Relaxed surfaces of ZrSn3O8 (P21212)

Miller indices refer to the conventional cell with roughly a = 5.2 Å, b = 4.8 Å, c = 11.5 Å. A slab's termination, or an adsorbate's site, needn't be the most stable one. Unless it was free, the lattice is the bulk crystal's, which may come from another functional.

A (112) slab (64 O, 24 Sn and 8 Zr atoms), relaxed in r2SCAN with the first 40 atoms held:
96
Lattice="7.1122 0 0 -0.6015 13.496 0 0 0 26.559" pbc="T T F"
O 3.162 2.873 11.034
O 6.46 9.607 11.014
Sn 6.811 6.359 11.535
Sn 1.327 9.721 11.527
Sn 2.955 13.105 11.534
Zr 5.184 3.014 11.553
O 0.093 2.487 11.66
O 3.306 9.211 11.656
O 5.104 0.876 11.903
O 1.236 7.626 11.933
Sn 0 0.391 12.016
Sn 1.628 3.775 12.023
Sn 3.255 7.137 12.015
Zr 4.883 10.482 11.997
O 2.008 0.507 12.5
O 5.275 7.283 12.489
O 3.06 5.223 12.665
O 6.292 11.979 12.687
O 0.195 4.999 13.028
O 3.474 11.77 13.026
O 1.091 9.997 13.531
O 4.941 3.245 13.58
O 2.171 3.069 13.866
O 5.42 9.775 13.891
O 7.019 1.012 14.05
O 3.205 7.747 14.029
Sn 5.184 7.86 14.543
Sn -0.301 11.244 14.549
Zr 1.928 1.153 14.568
Sn 3.556 4.498 14.551
O 3.95 0.626 14.675
O 0.05 7.35 14.672
O 5.093 5.766 14.949
O 1.248 12.511 14.918
Sn 5.485 1.915 15.038
Sn 0 5.276 15.031
Zr 1.628 8.622 15.013
Sn 3.255 12.027 15.032
O 2.02 5.423 15.505
O 5.263 12.142 15.516
O 1.148 0.184 7.601
O 4.467 7.063 7.606
O 5.44 0.007 7.828
O 1.622 6.766 7.844
O 2.733 11.486 7.898
O 6.47 4.717 7.987
O 6.545 10.94 8.388
O 3.326 4.239 8.461
Zr 1.208 4.974 8.526
Sn 4.577 11.681 8.536
Sn 6.836 1.229 8.582
Sn 2.988 8.033 8.562
O 1.23 2.704 8.671
O 4.457 9.5 8.824
Zr 1.152 12.261 8.778
Sn 4.912 5.577 8.861
Sn 3.2 2.263 9.089
Sn 6.442 8.992 9.074
O 5.26 2.338 9.399
O 1.407 9.129 9.369
O 6.373 7.078 9.65
O 3.056 0.345 9.665
O 0.246 0.006 10.087
O 3.491 6.765 10.073
O 4.385 11.855 10.545
O 1.102 5.099 10.555
O 5.444 4.897 10.794
O 1.609 11.602 10.835
O 6.866 3.377 15.726
O 3.025 10.136 15.762
O 3.986 3.146 16.02
O 0.184 9.873 15.987
O 1.597 1.456 16.528
O 4.912 8.157 16.506
O 5.861 1.198 16.833
O 2.117 7.89 16.915
O -0.05 5.879 17.11
O 3.21 12.666 17.169
Sn 1.932 5.937 17.47
Zr 5.336 12.821 17.565
Sn 0.128 2.613 17.689
Sn 3.494 9.468 17.705
O 0.172 12.116 17.691
Sn 2.169 0.145 17.959
Sn 3.802 3.284 18.03
O 3.801 5.423 18.003
Sn 0.098 10.041 17.988
O 1.737 3.88 18.102
Zr 5.424 7.008 18.077
O 5.164 10.719 18.082
O 5.701 3.503 18.593
O 1.953 10.298 18.629
O -0.273 8.241 18.699
O 0.37 0.849 18.754
O 3.417 1.477 18.792
O 4.029 8.038 18.975

A (012) slab (48 O, 18 Sn and 6 Zr atoms), relaxed in r2SCAN:
72
Lattice="5.2375 0 0 0 14.9844 0 0 0 24.8795" pbc="T T F"
O 3.586 8.134 7.533
O 3.722 0.558 7.571
O 1.644 4.291 7.587
O 1.397 12.166 7.603
O 0.981 1.51 8.21
O 4.392 5.29 8.223
O 0.867 9.115 8.219
Zr 0.002 14.521 8.169
Sn 5.112 7.202 8.3
Sn 0.014 10.954 8.33
O 4.188 12.749 8.254
Sn 0.13 3.335 8.359
O 3.578 2.933 9.135
O 1.667 6.755 9.054
O 3.454 10.47 9.136
Zr 2.61 4.905 9.228
Sn 2.713 1.082 9.27
Sn 2.598 8.635 9.264
O 1.766 14.246 9.293
Sn 2.544 12.393 9.355
O 4.429 0.113 10.01
O 0.939 3.917 10.124
O 4.264 7.634 10.095
O 0.904 11.392 10.099
O 1.766 1.315 11.106
O 1.705 8.788 11.125
O 3.501 5.006 11.199
O 3.514 12.514 11.188
Sn 0.064 0.348 11.826
O 4.399 2.274 11.947
Sn 5.218 4.136 11.892
Sn 5.233 7.858 11.881
Zr 5.236 11.571 11.931
O 0.889 6.045 11.958
O 4.323 9.736 11.97
O 0.938 13.522 12.044
O 3.557 14.901 12.836
Zr 2.617 1.868 12.949
O 1.705 3.704 12.91
O 3.508 7.394 12.922
O 1.78 11.165 12.932
Sn 2.615 5.581 12.999
Sn 2.599 9.303 12.987
Sn 2.683 13.091 13.054
O 0.895 0.925 13.691
O 0.883 8.433 13.68
O 4.324 4.652 13.755
O 4.385 12.125 13.773
O 3.523 2.048 14.781
O 1.645 5.805 14.784
O 3.557 9.523 14.756
O 1.811 13.327 14.869
Sn 5.162 1.046 15.524
Sn 5.217 4.804 15.616
Sn 0.095 12.357 15.61
O 4.384 14.178 15.587
O 0.836 2.969 15.743
Zr 5.229 8.535 15.651
O 0.96 10.507 15.744
O 4.285 6.684 15.825
Sn 2.633 2.485 16.549
Sn 2.749 10.104 16.52
O 1.569 0.69 16.626
Sn 2.494 6.237 16.58
O 3.486 4.324 16.661
O 1.774 8.149 16.657
O 3.6 11.929 16.67
Zr 2.62 13.903 16.71
O 4.016 1.273 17.276
O 0.967 5.305 17.347
O 4.263 9.149 17.293
O 1.103 12.882 17.308

A (104) slab (80 O, 30 Sn and 10 Zr atoms), relaxed in r2SCAN:
120
Lattice="4.8118 0 0 0 23.8918 0 0 0 26.9285" pbc="T T F"
O 1.679 2.161 7.43
O 0.631 8.17 7.408
O 1.677 14.118 7.446
O 0.802 20.126 7.427
O 1.361 11.184 7.54
O 0.922 17.171 7.515
O 1.382 23.154 7.501
O 1.139 5.228 7.551
Zr 2.205 15.837 8.183
Sn 2.271 3.803 8.328
Sn 0.125 9.849 8.303
Sn 0.18 21.795 8.266
Zr 0.147 6.612 8.534
Sn 2.311 0.65 8.584
Sn 2.302 12.601 8.59
Sn 0.079 18.63 8.573
O 3.557 14.269 9.118
O 3.688 20.309 9.116
O 3.566 2.326 9.161
O 3.452 5.228 9.234
O 3.642 8.383 9.156
O 3.744 11.275 9.224
O 3.472 17.289 9.202
O 3.754 23.202 9.207
O 1.303 15.849 10.02
O 1.267 3.903 10.11
O 1.101 9.871 10.108
O 1.088 21.852 10.097
O 1.13 0.869 10.234
O 1.334 6.833 10.166
O 1.096 12.813 10.208
O 1.315 18.796 10.18
Sn 2.445 8.49 10.745
Sn 4.759 14.459 10.699
Zr 2.474 20.463 10.721
Sn 4.765 2.507 10.763
Sn 2.418 5.295 11.128
Sn 2.427 17.254 11.092
Zr 4.799 11.261 11.196
Sn 0.017 23.224 11.156
O 3.724 0.957 11.694
O 3.533 6.939 11.671
O 3.68 12.934 11.705
O 3.546 18.89 11.674
O 3.704 15.85 11.797
O 3.656 3.863 11.868
O 3.475 9.857 11.878
O 3.53 21.846 11.86
O 1.063 14.472 12.52
O 1.016 2.535 12.583
O 1.318 8.519 12.558
O 1.353 20.467 12.591
O 1.109 5.448 12.7
O 1.326 11.413 12.741
O 1.117 17.395 12.663
O 1.318 23.352 12.729
Sn 0.01 7.125 13.239
Sn 0.035 19.066 13.232
Zr 2.396 1.166 13.255
Sn 2.379 13.091 13.255
Sn 4.785 3.912 13.674
Sn 2.416 9.878 13.689
Zr 4.802 15.837 13.673
Sn 2.441 21.829 13.697
O 3.732 5.59 14.187
O 3.515 11.555 14.228
O 3.724 17.543 14.2
O 3.422 14.468 14.346
O 3.759 20.427 14.337
O 3.523 23.499 14.266
O 3.469 2.531 14.409
O 3.724 8.484 14.371
O 1.298 1.153 15.132
O 1.069 7.146 15.051
O 1.25 13.14 15.06
O 1.124 19.049 15.068
O 1.274 4.069 15.224
O 1.319 16.046 15.234
O 1.127 10.064 15.258
O 1.14 22.004 15.255
Zr 2.393 5.742 15.733
Sn 0.012 11.708 15.8
Sn 2.423 17.671 15.773
Sn 0.021 23.641 15.837
Sn 2.354 2.544 16.229
Sn 0.039 8.513 16.183
Sn 2.359 14.496 16.166
Zr 0.068 20.431 16.208
O 3.502 4.19 16.721
O 3.536 16.134 16.695
O 3.72 22.099 16.748
O 3.507 7.132 16.82
O 3.74 10.17 16.763
O 3.673 13.1 16.818
O 3.494 19.043 16.831
O 3.709 1.154 16.908
O 1.338 5.728 17.705
O 1.046 11.775 17.694
O 1.348 17.693 17.722
O 1.066 23.606 17.726
O 1.151 2.734 17.81
O 1.236 8.62 17.773
O 1.16 14.677 17.767
O 1.282 20.586 17.812
Sn 4.708 4.402 18.338
Sn 4.716 16.353 18.344
Zr 2.553 10.391 18.394
Sn 2.485 22.265 18.356
Sn 2.531 7.154 18.625
Sn 4.677 13.2 18.6
Zr 4.611 1.166 18.745
Sn 2.586 19.1 18.662
O 3.767 5.818 19.389
O 3.545 11.775 19.377
O 3.788 17.74 19.427
O 3.328 23.724 19.414
O 4.083 2.885 19.483
O 3.037 8.833 19.52
O 4.085 14.842 19.498
O 3.207 20.769 19.501

A (102) slab (48 O, 18 Sn and 6 Zr atoms), relaxed in r2SCAN:
72
Lattice="4.8118 0 0 0 15.5449 0 0 0 26.1425" pbc="T T F"
O 1.798 0.269 7.342
O 1.744 7.95 7.337
O 3.591 4.809 8.031
O 3.633 12.679 7.977
Sn 2.538 6.385 8.249
O 1.081 10.889 8.247
O 0.967 3.213 8.322
Sn 2.585 14.258 8.252
Zr 2.273 1.816 8.548
Sn 2.258 9.395 8.647
O 3.76 0.159 8.984
O 3.681 7.864 9.031
O 1.068 13.792 9.439
O 1.06 6.025 9.538
Zr 4.779 11.932 9.503
Sn 4.754 4.229 9.688
O 3.465 2.715 10.048
O 3.434 10.415 9.98
O 1.373 1.126 10.266
O 1.301 8.867 10.366
Sn 0 15.176 10.58
Sn 4.762 7.408 10.664
O 3.659 5.652 10.811
O 3.634 13.45 10.773
O 1.244 3.869 11.313
O 1.269 11.627 11.263
Sn 2.393 2.138 11.778
Sn 2.363 9.923 11.796
O 3.687 0.599 12.009
O 3.627 8.348 12.082
O 1.057 14.619 12.241
O 0.985 6.847 12.339
Sn 2.342 13.035 12.285
Zr 2.324 5.294 12.351
O 3.466 11.31 12.812
O 3.469 3.531 12.855
O 1.063 1.763 13.288
O 1.06 9.529 13.33
Zr 4.73 0 13.792
O 3.391 13.991 13.803
O 3.463 6.22 13.901
Sn 4.748 7.804 13.857
O 1.281 4.695 14.134
O 1.221 12.491 14.061
Sn 4.769 10.916 14.347
Sn 4.799 3.156 14.365
O 3.65 1.425 14.829
O 3.675 9.212 14.879
O 1.253 15.186 15.332
O 1.228 7.388 15.37
Sn 2.356 13.431 15.479
Sn 2.406 5.663 15.563
O 3.707 11.972 15.776
O 3.779 4.168 15.877
O 1.059 2.579 16.094
O 1.029 10.424 16.162
Sn 2.348 1.064 16.455
Zr 2.373 8.907 16.639
O 3.466 14.814 16.605
O 3.473 7.047 16.703
O 1.275 12.975 17.111
O 1.354 5.135 17.158
Sn 4.663 11.444 17.495
Zr 4.679 3.478 17.594
O 3.373 2.081 17.821
Sn 0.179 6.581 17.891
O 3.487 9.95 17.896
Sn 0.132 14.454 17.894
O 1.185 0.485 18.111
O 1.227 8.159 18.166
O 4.204 5.025 18.801
O 4.15 12.889 18.805

A (001) slab (16 O, 6 Sn and 2 Zr atoms), relaxed in r2SCAN with the first 12 atoms held:
24
Lattice="4.8118 0 0 0 5.2375 0 0 0 25.2828" pbc="T T F"
O 1.061 0.906 10.364
O 3.751 4.331 10.364
Sn 0 2.619 10.73
Zr 2.406 0 11.625
O 3.503 1.737 12.018
O 1.309 3.5 12.018
O 1.306 0.903 13.261
O 3.506 4.335 13.261
Sn 2.406 2.619 13.614
Sn 0 0 14.533
O 3.712 1.716 14.886
O 1.1 3.521 14.886
O 1.222 1.135 7.472
O 3.59 4.102 7.472
Sn 2.406 2.619 8.044
Sn 0 0 8.705
O 3.679 1.636 9.195
O 1.133 3.602 9.195
O 1.094 0.956 16.082
O 3.718 4.282 16.082
Zr 0 2.619 16.634
Sn 2.406 0 17.188
O 3.553 1.475 17.781
O 1.258 3.762 17.781

A (100) slab (32 O, 12 Sn and 4 Zr atoms), relaxed in r2SCAN:
48
Lattice="4.8118 0 0 0 11.4856 0 0 0 24.6773" pbc="T T F"
O 3.84 1.04 7.525
O 3.784 6.84 7.528
O 3.389 9.707 7.534
O 3.529 3.933 7.565
Zr 2.645 2.395 8.328
Sn 2.595 8.16 8.444
Sn 4.63 5.336 8.467
Sn 4.622 10.983 8.465
O 0.997 3.702 9.15
O 1.355 0.699 9.178
O 1.386 6.538 9.194
O 0.981 9.337 9.171
O 3.476 2.116 10.15
O 3.706 4.982 10.234
O 3.463 7.818 10.245
O 3.685 10.689 10.241
Sn 2.331 0.486 11.001
Sn 0.053 3.382 10.958
Sn 2.369 6.238 11.047
Zr 0.051 9.061 11.059
O 1.302 2.073 11.859
O 1.121 4.921 11.909
O 1.353 7.8 11.97
O 1.079 10.683 11.951
O 3.485 0.802 12.726
O 3.759 3.686 12.707
O 3.527 6.564 12.768
O 3.708 9.413 12.818
Zr 2.457 2.425 13.618
Sn 4.775 5.248 13.63
Sn 2.458 8.104 13.719
Sn 4.737 10.999 13.676
O 1.28 0.796 14.436
O 1.057 3.668 14.432
O 1.3 6.504 14.443
O 1.07 9.37 14.527
O 3.387 2.149 15.506
O 3.792 4.947 15.483
O 3.403 7.784 15.527
O 3.76 10.786 15.499
Sn 2.216 0.503 16.212
Sn 0.189 3.326 16.233
Sn 2.224 6.15 16.211
Zr 0.239 9.091 16.35
O 0.983 1.779 17.144
O 1.378 4.645 17.149
O 1.123 7.552 17.113
O 1.434 10.445 17.153

A (016) slab (96 O, 36 Sn and 12 Zr atoms), relaxed in r2SCAN:
144
Lattice="5.2375 0 0 0 31.0713 0 0 0 25.3801" pbc="T T F"
O 1.168 1.001 7.466
O 4.029 8.653 7.494
O 1.212 16.339 7.513
O 3.932 24.215 7.502
O 3.482 11.498 8.247
O 3.336 27.078 8.198
O 1.225 6.707 8.277
Zr 4.94 10.252 8.265
O 4.148 14.34 8.321
O 1.792 19.14 8.299
O 1.167 22.132 8.332
O 4.063 29.965 8.25
Sn 4.803 25.805 8.359
Sn 2.583 0.118 8.515
Sn 0.271 2.5 8.463
O 1.614 3.945 8.47
Sn 0.323 17.872 8.469
Sn 2.66 15.544 8.568
Sn 2.68 7.914 8.7
Zr 2.541 23.465 8.704
O 3.67 1.749 8.889
O 1.588 9.556 8.932
O 3.727 17.22 8.891
O 1.375 25.129 8.852
O 4.408 4.127 9.201
O 0.752 11.985 9.233
O 4.547 19.65 9.247
O 0.615 27.539 9.189
Zr 0.36 5.734 9.762
Sn 0.2 21.36 9.902
Sn 2.35 26.73 9.913
Sn 4.971 29.212 9.884
O 1.507 30.308 9.932
O 3.8 6.88 9.957
Sn 2.478 11.157 9.951
Sn 5.055 13.607 9.965
O 1.577 14.692 9.994
Zr 2.783 18.906 10.005
O 3.698 22.411 9.978
Sn 2.77 3.333 10.067
O 4.209 9.744 10.118
O 3.977 25.221 10.141
O 1.126 1.996 10.232
O 1.078 17.489 10.298
O 3.415 12.71 10.83
O 1.822 20.512 10.822
O 3.353 28.268 10.784
O 1.916 4.943 10.9
O 1.112 23.074 10.929
O 1.207 7.475 10.977
O 4.146 30.778 11.032
O 4.202 15.234 11.091
O 1.583 25.91 11.621
O 3.617 2.528 11.74
Sn 0.095 9.04 11.712
O 1.713 10.312 11.651
Sn 5.211 24.631 11.741
O 4.612 5.372 11.83
O 3.544 18.01 11.79
O 0.718 28.778 11.785
Sn 2.475 29.838 11.838
Zr 0.036 1.28 11.851
Sn 2.883 6.48 11.875
O 0.737 13.177 11.889
Sn 5.202 16.847 11.894
O 4.49 20.898 11.854
Sn 2.756 22.037 11.851
Zr 2.486 14.291 11.951
O 3.638 8.241 12.497
O 3.547 23.743 12.516
O 1.756 0.465 12.616
O 1.647 16.011 12.645
O 4.266 26.238 12.735
O 4.374 10.712 12.764
O 1.019 2.936 12.883
O 0.928 18.506 12.864
Zr 5.105 27.958 13.429
Sn 0.264 4.697 13.505
Zr 2.655 9.897 13.529
Sn 5.094 12.411 13.542
Sn 0.138 20.212 13.529
O 1.872 21.351 13.526
Sn 2.583 25.402 13.486
O 3.356 29.072 13.491
O 1.993 5.806 13.55
O 0.998 8.649 13.64
O 3.337 13.471 13.595
Sn 2.592 17.618 13.639
O 0.925 24.239 13.59
O 4.332 0.866 13.729
Sn 2.714 2.137 13.668
O 4.202 16.339 13.759
O 1.527 11.47 14.348
O 1.583 27.014 14.289
O 3.826 3.702 14.403
O 4.535 6.234 14.481
O 3.73 19.175 14.451
O 0.796 29.539 14.55
O 0.734 13.981 14.596
O 4.441 21.737 14.558
O 3.745 9.182 15.148
O 3.697 24.76 15.082
O 1.358 17.027 15.239
O 1.591 1.433 15.262
Sn 0.151 7.844 15.313
Sn 5.097 0.021 15.429
O 1.181 4.297 15.423
O 4.126 11.94 15.448
O 1.079 19.838 15.402
Zr 0.165 23.343 15.375
O 4.196 27.557 15.386
Sn 2.436 28.641 15.415
Sn 2.352 13.037 15.496
Sn 4.969 15.519 15.467
Sn 2.819 20.889 15.478
Zr 2.979 5.443 15.618
O 1.928 22.598 16.133
O 3.371 30.264 16.147
O 1.789 7.051 16.179
O 3.234 14.71 16.191
O 4.207 1.622 16.448
O 1.051 9.429 16.491
O 3.994 17.12 16.528
O 1.108 25.029 16.49
Sn 0.061 3.263 16.68
Zr 5.16 18.784 16.676
Sn 0.041 26.704 16.812
O 4.233 7.233 16.911
Sn 2.889 8.677 16.917
Sn 5.201 11.06 16.865
Sn 2.941 24.376 16.911
Sn 2.184 16.443 17.021
O 3.786 20.117 17.048
Zr 2.322 0.926 17.116
O 3.844 4.471 17.103
O 1.444 12.283 17.13
O 4.411 23.109 17.081
O 1.529 27.909 17.059
O 0.863 30.75 17.133
O 0.717 15.17 17.182
O 1.411 2.524 17.886
O 3.787 10.176 17.914
O 1.313 18.034 17.878
O 3.831 25.909 17.867

A (101) slab (48 O, 18 Sn and 6 Zr atoms), relaxed in r2SCAN:
72
Lattice="4.8118 0 0 0 12.6234 0 0 0 29.2597" pbc="T T F"
O 3.781 6.013 7.356
O 1.113 8.687 7.805
Sn 2.433 7.3 7.907
O 3.638 10.443 8.139
O 1.725 0.968 8.419
O 3.458 3.346 8.578
Sn 2.604 11.909 8.839
Sn 4.547 4.91 8.945
O 1.348 6.145 9.162
Zr 0.02 9.387 9.424
O 3.494 7.804 9.525
Zr 2.399 2.244 9.84
O 1.092 11.133 9.861
O 3.752 0.469 9.952
O 0.914 3.694 10.221
O 3.648 5.294 10.695
Sn 2.339 6.781 10.994
O 1.29 8.558 10.97
O 3.681 10.432 11.023
Sn 0.043 12.196 11.343
O 1.372 1.076 11.49
O 3.45 2.616 11.72
Sn 4.782 4.087 12.031
O 1.086 5.907 12.277
O 3.478 7.794 12.348
Sn 2.398 9.6 12.388
O 1.092 11.107 12.746
O 3.705 12.598 12.99
Sn 2.404 1.52 13.209
O 1.287 3.313 13.355
O 3.735 5.159 13.461
Sn 4.771 6.971 13.681
O 1.244 8.53 13.886
O 3.437 9.976 14.123
Zr 4.778 11.489 14.496
O 1.089 0.728 14.594
O 3.495 2.532 14.665
Zr 2.372 4.394 14.763
O 1.031 5.907 15.136
O 3.65 7.353 15.373
Sn 2.366 8.912 15.579
O 1.329 10.724 15.799
O 3.693 12.57 15.904
Sn 4.81 1.739 16.05
O 1.299 3.285 16.27
O 3.497 4.776 16.514
Sn 4.804 6.283 16.872
O 1.072 8.089 16.912
O 3.492 9.976 16.983
Sn 2.376 11.795 17.229
O 1.045 0.644 17.539
O 3.778 2.183 17.77
Sn 2.449 3.687 17.917
O 1.275 5.451 18.236
O 3.696 7.325 18.29
Sn 4.745 9.102 18.266
O 1.242 10.589 18.565
O 3.32 12.189 19.039
O 1.346 2.79 19.308
Zr 4.805 1.015 19.419
O 3.498 4.75 19.398
O 1.088 8.079 19.735
Zr 2.425 6.496 19.835
O 3.754 9.738 20.097
Sn 2.141 10.973 20.315
Sn 0.198 3.974 20.421
O 1.052 12.537 20.681
O 4.131 2.292 20.841
O 1.232 5.44 21.121
Sn 0.027 8.583 21.353
O 3.519 7.196 21.454
O 1.375 9.87 21.904
